Relaxed crystal structures

EuTiO3Cl (C2/m), relaxed in r2SCAN:
{"group": "C2/m", "cell": {"a": 9.777, "b": 3.903, "c": 10.105, "beta": 106.62}, "sites": [["Eu", "4i", 0.2209, 0, 0.2043], ["Ti", "4i", 0.3803, 0, 0.5658], ["O", "4i", 0.168, 0, 0.439], ["O", "4i", 0.3522, 0, 0.7412], ["O", "4i", 0.4232, 0, 0.3795], ["Cl", "4i", 0.1121, 0, 0.9016]]}

EuOI (P4/nmm), relaxed in r2SCAN:
{"group": "P4/nmm", "origin": 2, "cell": {"a": 3.997, "c": 9.674}, "sites": [["Eu", "2c", 0.25, 0.25, 0.1182], ["O", "2a", 0.75, 0.25, 0], ["I", "2c", 0.25, 0.25, 0.6797]]}

LaEuO2I2 (Pmma), relaxed in r2SCAN:
{"group": "Pmma", "cell": {"a": 5.779, "b": 5.776, "c": 9.595}, "sites": [["Eu", "2e", 0.25, 0, 0.1167], ["La", "2f", 0.25, 0.5, 0.8744], ["O", "4g", 0, 0.2453, 0], ["I", "2e", 0.25, 0, 0.6769], ["I", "2f", 0.25, 0.5, 0.3212]]}

EuWO4Cl (P-1), relaxed in r2SCAN:
{"group": "P-1", "cell": {"a": 6.147, "b": 6.652, "c": 6.987, "alpha": 74.6, "beta": 77.2, "gamma": 70.82}, "sites": [["Eu", "2i", 0.2362, 0.2118, 0.3665], ["W", "2i", 0.3819, 0.3551, 0.7607], ["O", "2i", 0.1043, 0.5054, 0.6905], ["O", "2i", 0.3538, 0.2634, 0.0234], ["O", "2i", 0.4285, 0.4781, 0.3142], ["O", "2i", 0.479, 0.1274, 0.637], ["Cl", "2i", 0.0032, 0.968, 0.2695]]}

La3EuO4Se2 (Pm), relaxed in r2SCAN:
{"group": "Pm", "cell": {"a": 7.016, "b": 4.051, "c": 7.151, "beta": 90}, "sites": [["Eu", "1a", 0.3333, 0, 0.293], ["La", "1b", 0.8327, 0.5, 0.29], ["La", "1a", 0.6642, 0, 0.713], ["La", "1b", 0.1679, 0.5, 0.7093], ["O", "1a", 0.3333, 0, 0.6233], ["O", "1b", 0.8321, 0.5, 0.6264], ["O", "1a", 0.6614, 0, 0.3773], ["O", "1b", 0.1709, 0.5, 0.376], ["Se", "1a", 0.0041, 0, 0.0047], ["Se", "1b", 0.495, 0.5, 0.0078]]}

La3EuO4Se2 (P3m1), relaxed in r2SCAN:
{"group": "P3m1", "cell": {"a": 4.053, "c": 14.27}, "sites": [["Eu", "1b", "1/3", "2/3", 0.143], ["La", "1c", "2/3", "1/3", 0.3492], ["La", "1b", "1/3", "2/3", 0.6421], ["La", "1c", "2/3", "1/3", 0.8569], ["O", "1c", "2/3", "1/3", 0.1831], ["O", "1b", "1/3", "2/3", 0.3061], ["O", "1c", "2/3", "1/3", 0.6879], ["O", "1b", "1/3", "2/3", 0.8132], ["Se", "1a", 0, 0, 0.0039], ["Se", "1a", 0, 0, 0.4974]]}

LiEuOTe (P4/nmm), relaxed in r2SCAN:
{"group": "P4/nmm", "origin": 2, "cell": {"a": 4.1, "c": 9.924}, "sites": [["Eu", "2c", 0.25, 0.25, 0.1091], ["O", "2a", 0.75, 0.25, 0], ["Li", "2b", 0.75, 0.25, 0.5], ["Te", "2c", 0.25, 0.25, 0.683]]}

EuAc3O4S2 (P3m1), relaxed in r2SCAN:
{"group": "P3m1", "cell": {"a": 4.146, "c": 14.125}, "sites": [["Eu", "1b", "1/3", "2/3", 0.1271], ["Ac", "1c", "2/3", "1/3", 0.3398], ["Ac", "1b", "1/3", "2/3", 0.6287], ["Ac", "1c", "2/3", "1/3", 0.857], ["O", "1c", "2/3", "1/3", 0.1663], ["O", "1b", "1/3", "2/3", 0.2906], ["O", "1c", "2/3", "1/3", 0.6781], ["O", "1b", "1/3", "2/3", 0.8085], ["S", "1a", 0, 0, 0.0008], ["S", "1a", 0, 0, 0.485]]}

EuAc3O4Se2 (P3m1), relaxed in r2SCAN:
{"group": "P3m1", "cell": {"a": 4.177, "c": 14.602}, "sites": [["Eu", "1b", "1/3", "2/3", 0.1336], ["Ac", "1c", "2/3", "1/3", 0.3381], ["Ac", "1b", "1/3", "2/3", 0.6336], ["Ac", "1c", "2/3", "1/3", 0.8533], ["O", "1c", "2/3", "1/3", 0.171], ["O", "1b", "1/3", "2/3", 0.2918], ["O", "1c", "2/3", "1/3", 0.6812], ["O", "1b", "1/3", "2/3", 0.8073], ["Se", "1a", 0, 0, 0.0013], ["Se", "1a", 0, 0, 0.4872]]}
